Relaxed structures: MoN on InAs(110)

The contact is strained to fit the semiconductor's face, in one or more orientations, and the learned potential PET-MAD chose the terminations. DFT then relaxed each cell, with the semiconductor's middle held.

A periodic cell with two interfaces (As28In28Mo32N33), relaxed in r2SCAN:
121
Lattice="4.319 6.1079 0 -4.319 6.1079 0 -0.4551 4.0546 43.5551" pbc="T T T"
In 0 6.108 1.08
As -2.16 7.635 1.08
As 2.16 7.635 1.08
In 0 12.216 1.08
As 0 4.581 3.239
In -2.16 9.162 3.239
In 2.159 9.162 3.239
As 0 10.689 3.239
In 0 6.108 5.399
As -2.16 7.635 5.399
As 2.159 7.635 5.399
In 0 12.216 5.399
As -0.021 10.688 7.548
As -0.008 4.587 7.561
In -2.176 9.147 7.568
In 2.147 9.168 7.553
In -0.017 6.113 9.717
As -2.188 7.628 9.732
As 2.135 7.66 9.724
In -0.036 12.223 9.691
In 2.135 9.263 11.822
As -0.074 10.674 11.825
As 0.008 4.596 11.886
In -2.202 9.129 11.92
In 0.019 6.284 13.898
In -0.298 12.242 13.906
As -2.301 7.537 14.031
As 2.078 7.918 14.091
N -2.107 10.674 14.787
Mo -2.186 9.397 16.023
N -0.087 12.179 16.148
N -0.078 3.021 16.244
N -0.126 6.027 16.158
N -0.098 9.083 16.2
Mo -2.316 6.102 16.439
Mo 2.015 6.073 16.394
Mo 2.054 9.071 16.439
Mo 0.343 10.63 17.444
Mo 0.331 4.524 17.471
Mo -4.01 7.589 17.506
Mo 0.281 7.591 17.497
N -1.907 4.572 17.821
N -1.913 7.54 17.839
N 2.416 7.572 17.823
N -1.902 10.708 17.787
N 0.26 4.535 19.593
N -4.066 7.602 19.619
N 0.258 7.625 19.62
N 0.269 10.639 19.594
Mo -1.939 4.539 19.882
Mo -1.94 7.608 19.864
Mo 2.378 7.606 19.889
Mo -1.932 10.653 19.858
Mo 0.684 6.057 20.936
Mo 0.684 12.175 20.943
Mo -3.632 9.141 20.965
Mo 0.688 9.135 20.975
N -1.542 6.066 21.332
N -1.547 9.139 21.345
N -1.542 12.177 21.328
N 2.775 9.133 21.352
N 0.618 4.58 22.687
N -3.702 7.597 22.688
N 0.616 7.591 22.689
N 0.614 10.687 22.691
Mo -1.478 7.59 23.044
Mo -1.478 4.581 23.055
Mo 2.842 7.587 23.05
Mo -1.479 10.687 23.058
Mo 0.208 3.026 24.108
Mo 0.205 9.133 24.109
Mo 0.204 6.089 24.151
Mo 0.204 12.194 24.152
N -1.878 9.133 24.409
N 2.442 9.136 24.407
N -1.877 6.088 24.461
N -1.877 12.193 24.464
N 0.282 6.071 26.227
N -4.035 9.141 26.173
N 0.284 9.145 26.174
N 0.282 12.179 26.227
Mo -1.956 9.137 26.512
Mo 2.362 9.138 26.51
Mo -1.963 6.076 26.574
Mo -1.964 12.184 26.574
Mo 0.619 4.507 27.649
Mo -3.705 7.651 27.63
Mo 0.613 7.651 27.63
N -1.531 4.53 27.741
N -1.533 7.63 27.727
N 2.785 7.631 27.725
N -1.531 10.639 27.742
Mo 0.62 10.616 27.651
As -3.601 9.114 29.838
As 0.718 9.114 29.838
In 0.393 6.16 30.096
In 0.393 12.269 30.097
In -1.397 9.432 31.401
In 2.922 9.433 31.402
As -1.826 5.929 31.637
As -1.826 12.036 31.636
As -0.399 8.639 33.797
As -0.399 14.747 33.797
In -2.51 7.072 33.934
In 1.809 7.072 33.934
In -0.479 4.025 35.966
In -0.479 10.133 35.966
As -2.638 11.646 36.044
As 1.681 11.646 36.044
In -2.615 7.109 38.156
In 1.704 7.109 38.156
As -0.455 8.636 38.156
As -0.455 14.743 38.156
In -0.455 4.055 40.316
In -0.455 10.162 40.316
As -2.615 11.689 40.316
As 1.704 11.689 40.316
In -2.615 7.109 42.475
In 1.704 7.109 42.475
As -0.455 8.636 42.475
As -0.455 14.743 42.475

A periodic cell with two interfaces (As39In41Mo48N48), relaxed in r2SCAN:
176
Lattice="4.319 6.1079 0 -8.6379 6.1079 0 -0.7722 4.828 42.4131" pbc="T T T"
In -4.319 6.108 1.08
In 0 6.108 1.08
As -6.478 7.635 1.08
As -2.16 7.635 1.08
As 2.159 7.635 1.08
In -4.319 12.216 1.08
In -2.16 3.054 3.239
As -4.319 4.581 3.239
As 0 4.581 3.239
In -6.478 9.162 3.239
In -2.159 9.162 3.239
As -4.319 10.689 3.239
In -4.319 6.108 5.399
In 0 6.108 5.399
As -6.478 7.635 5.399
As -2.16 7.635 5.399
As 2.159 7.635 5.399
In -4.319 12.216 5.399
In -2.192 3.056 7.546
As -0.016 4.548 7.55
As -4.312 10.664 7.53
As -4.325 4.605 7.554
In -6.482 9.143 7.597
In -2.141 9.155 7.564
As 2.098 7.574 9.641
In -4.345 12.259 9.62
In -0.019 6.011 9.744
In -4.309 6.163 9.684
As -2.119 7.619 9.732
As -6.494 7.633 9.794
In -2.143 9.377 11.7
As -4.444 10.681 11.691
As -4.201 4.608 11.776
As -0.072 4.381 11.856
In 2.058 8.898 11.913
In -6.457 9.021 12.09
In -3.69 11.454 14.11
In -0.609 5.214 14.274
In -4.052 5.453 14.316
In 1.806 7.376 14.32
As -8.1 7.894 14.408
As -5.176 8.043 14.377
As -2.058 9.459 14.452
N -4.368 11.12 16.415
N -1.537 2.973 16.482
N -2.962 7.002 16.517
N -0.049 8.051 16.503
N -7.231 10.109 16.502
Mo -2.246 5.019 16.626
N -5.818 5.995 16.562
Mo -6.509 8.069 16.637
Mo -3.656 9.021 16.584
Mo -5.076 13.189 16.63
Mo 0.665 6.055 16.659
Mo -0.819 10.06 16.652
Mo -0.203 3.887 17.717
Mo -1.646 7.913 17.738
Mo 1.223 8.992 17.746
Mo -5.947 11.049 17.715
Mo -3.091 12.027 17.742
Mo -4.522 6.927 17.781
N -5.205 8.918 18.048
N -2.39 9.878 18.045
N -3.804 4.821 18.099
N -0.907 5.838 18.081
N 2.034 6.895 18.088
N -8.107 7.888 18.073
N -0.179 3.805 19.836
N -5.951 10.932 19.845
N -4.504 6.852 19.874
N -1.605 7.88 19.854
N 1.25 8.892 19.863
N -3.078 11.944 19.853
Mo -0.883 5.794 20.136
Mo 1.988 6.814 20.142
Mo -8.087 7.838 20.137
Mo -5.211 8.853 20.131
Mo -2.328 9.864 20.132
Mo -3.774 4.77 20.15
Mo -1.752 3.7 21.2
Mo 1.109 4.715 21.205
Mo -6.096 6.761 21.204
Mo -3.2 7.782 21.199
Mo -0.332 8.789 21.22
Mo -4.653 11.849 21.195
N -2.459 5.664 21.589
N 0.412 6.678 21.603
N 3.29 7.7 21.597
N -6.785 8.722 21.591
N -3.902 9.741 21.579
N -1.034 10.753 21.601
N -0.325 4.126 22.943
N -4.615 7.195 22.933
N -1.756 8.205 22.939
N -6.062 11.264 22.942
N -3.185 12.286 22.943
N 1.132 9.226 22.957
Mo -3.919 5.228 23.315
Mo -1.068 6.238 23.319
Mo 1.835 7.265 23.328
Mo -8.268 8.268 23.327
Mo -5.375 9.296 23.315
Mo -2.487 10.324 23.316
Mo -3.055 7.308 24.4
Mo -0.166 8.329 24.401
Mo 2.703 9.34 24.417
Mo -7.369 10.358 24.376
Mo -4.487 11.383 24.396
Mo -1.603 12.404 24.393
N -2.35 5.346 24.706
N 0.517 6.356 24.67
N -6.681 8.393 24.679
N -3.786 9.416 24.666
N -0.901 10.443 24.683
N -5.242 13.484 24.717
N -7.337 10.439 26.429
N -3.091 7.347 26.481
N -0.118 8.414 26.486
N 2.656 9.391 26.496
N -4.522 11.459 26.464
N -1.643 12.468 26.473
Mo -3.753 9.307 26.746
Mo -2.301 5.248 26.815
Mo 0.579 6.264 26.775
Mo -6.626 8.312 26.789
Mo -0.849 10.34 26.774
Mo -5.214 13.375 26.853
Mo -0.245 4.126 27.854
Mo -1.746 8.194 27.893
N -2.464 10.249 27.916
Mo -6.093 11.217 27.911
Mo -3.15 12.281 27.903
N -0.98 6.185 28.017
Mo -4.606 7.202 27.96
N -5.309 9.236 27.976
Mo 1.119 9.265 27.974
N 0.418 11.29 28.021
N -3.884 14.319 27.991
N 1.819 7.162 28.115
As -3.127 7.946 30.074
As -7.452 10.456 30.054
In -0.702 9.964 30.235
In -4.368 10.462 30.212
As -1.979 12.424 30.197
In 1.028 6.946 30.269
In 2.675 9.973 30.355
In -2.72 14.028 32.343
As -5.018 9.606 32.715
As -5.083 15.383 32.739
In -2.94 7.996 32.79
As -0.728 9.418 32.843
In 1.36 7.856 32.949
As -2.917 12.619 34.731
In -0.794 4.782 34.842
As -2.93 6.332 34.838
In -5.001 11 34.915
In -0.836 11.027 34.917
As -7.254 12.351 34.966
In -2.932 7.882 37.014
In 1.387 7.882 37.014
As -5.091 9.409 37.014
As -0.772 9.409 37.014
In -2.932 13.99 37.014
As -5.091 15.517 37.014
In -0.772 4.828 39.174
As -2.932 6.355 39.174
In -5.091 10.936 39.174
In -0.772 10.936 39.174
As -7.251 12.463 39.174
As -2.932 12.463 39.174
In -2.932 7.882 41.333
In 1.387 7.882 41.333
As -5.091 9.409 41.333
As -0.772 9.409 41.333
In -2.932 13.99 41.333
As -5.091 15.517 41.333
